Relaxed surfaces of MoGa2 (Fddd)

Miller indices refer to the conventional cell with roughly a = 8.4 Å, b = 4.9 Å, c = 8.8 Å. A slab's termination, or an adsorbate's site, needn't be the most stable one. Unless it was free, the lattice is the bulk crystal's, which may come from another functional.

A (001) slab (16 Ga and 8 Mo atoms), relaxed in r2SCAN:
24
Lattice="4.8514 0 0 -2.3145 4.2638 0 0 0 29.9467" pbc="T T F"
Ga -0.256 1.569 7.122
Ga 2.465 3.169 7.149
Mo 2.183 0.442 7.512
Mo 1.363 1.982 9.289
Ga 3.786 0.626 9.513
Ga -1.085 3.372 9.519
Ga 1.302 0.636 11.644
Mo 3.751 2.013 11.725
Ga 1.349 3.401 11.653
Mo -2.282 4.215 13.83
Ga 2.478 1.345 13.879
Ga 0.105 2.798 13.895
Ga 0.05 1.345 16.049
Ga 2.529 2.798 16.033
Mo 0.141 4.214 16.099
Mo 1.33 2.002 18.202
Ga 3.731 0.625 18.285
Ga -1.073 3.389 18.275
Ga 1.363 0.616 20.415
Ga 1.344 3.36 20.409
Mo -1.059 1.971 20.639
Mo 4.61 0.432 22.416
Ga 2.173 1.556 22.808
Ga 0.042 3.156 22.78

A (111) slab (16 Ga and 8 Mo atoms), relaxed in r2SCAN:
24
Lattice="4.8514 0 0 -1.2685 4.8807 0 0 0 29.5988" pbc="T T F"
Ga 3.616 2.811 7.528
Ga 2.376 0.623 8.249
Mo 1.192 2.943 8.633
Mo -1.241 4.857 9.363
Ga 3.693 2.266 9.995
Ga 1.255 4.262 10.816
Ga 1.257 1.629 11.093
Ga 3.672 3.682 12.117
Mo 3.707 1.079 12.404
Mo 1.267 3.006 13.351
Ga 1.334 0.426 13.692
Ga 3.731 2.402 14.649
Ga 2.5 4.678 14.949
Ga 1.314 1.774 15.906
Mo 0.112 4.074 16.248
Mo 3.792 1.12 17.195
Ga 2.559 3.398 17.482
Ga 1.391 0.571 18.506
Ga 0.124 2.818 18.783
Ga 2.538 4.814 19.604
Mo 2.621 2.224 20.236
Mo 0.188 4.137 20.965
Ga 0.273 1.576 21.35
Ga 2.615 4.27 22.071

A (311) slab (20 Ga and 10 Mo atoms), relaxed in r2SCAN:
30
Lattice="5.0429 0 0 -1.3819 7.7049 0 0 0 24.5205" pbc="T T F"
Ga 2.822 2.01 7.32
Ga 4.076 4.683 7.528
Ga 2.795 7.605 7.514
Ga 1.499 5.11 7.601
Mo 0.236 7.294 7.806
Mo 0.389 2.469 8.071
Mo 2.419 3.593 9.457
Ga 3.611 6.196 9.713
Ga 1.299 1.105 9.961
Mo 1.1 6.524 10.037
Ga 3.854 1.456 10.098
Ga -0.072 4.017 10.26
Mo 5.026 0.049 12.019
Ga 2.445 5.13 11.971
Ga 1.221 2.64 12.109
Ga 2.521 0.304 12.411
Mo 3.758 2.896 12.502
Ga -0.085 5.52 12.549
Ga 2.432 6.632 14.261
Ga -0.112 1.489 14.423
Mo 1.26 4.125 14.483
Ga 2.443 1.84 14.559
Ga 3.792 4.454 14.807
Mo -0.059 7.057 15.064
Mo 3.353 0.475 16.45
Mo 2.124 3.356 16.715
Ga 0.861 5.539 16.92
Ga -0.435 3.044 17.007
Ga 3.327 5.966 16.993
Ga 0.92 0.934 17.201

A (301) slab (32 Ga and 16 Mo atoms), relaxed in r2SCAN:
48
Lattice="4.9614 0 0 0 13.8156 0 0 0 23.8621" pbc="T T F"
Ga 0.037 6.404 7.147
Ga 1.203 13.312 7.147
Ga 4.825 1.735 7.605
Ga 1.377 8.643 7.605
Mo 0.955 4.161 7.851
Mo 0.286 11.069 7.851
Ga 2.583 6.074 8.231
Ga 3.619 12.982 8.231
Mo 2.329 1.359 8.545
Mo 3.873 8.267 8.545
Ga 3.396 3.676 8.664
Ga 2.806 10.584 8.664
Mo 0.085 5.343 9.767
Mo 1.155 12.25 9.767
Ga 4.894 0.78 9.981
Ga 1.307 7.688 9.981
Ga 1.253 3.018 10.258
Ga 4.949 9.926 10.258
Ga 2.429 0.475 11.097
Ga 3.773 7.383 11.097
Mo 3.775 2.74 11.322
Ga 2.573 5.035 11.261
Mo 2.427 9.648 11.322
Ga 3.629 11.943 11.261
Mo 1.294 6.89 12.54
Mo 4.908 13.798 12.54
Ga 0.092 4.595 12.601
Ga 1.148 11.503 12.601
Ga 1.292 2.247 12.765
Ga 4.91 9.155 12.765
Ga 3.734 6.612 13.604
Ga 2.468 13.52 13.604
Ga 3.788 1.942 13.881
Ga 2.414 8.85 13.881
Mo 2.566 4.287 14.095
Mo 3.636 11.195 14.095
Ga 0.915 5.953 15.198
Ga 0.326 12.861 15.198
Mo 1.392 1.363 15.317
Mo 4.81 8.27 15.317
Ga 0.102 3.555 15.631
Ga 1.138 10.463 15.631
Mo 3.435 5.469 16.012
Mo 2.766 12.377 16.012
Ga 3.858 0.987 16.257
Ga 2.344 7.895 16.257
Ga 2.518 3.225 16.715
Ga 3.684 10.133 16.715
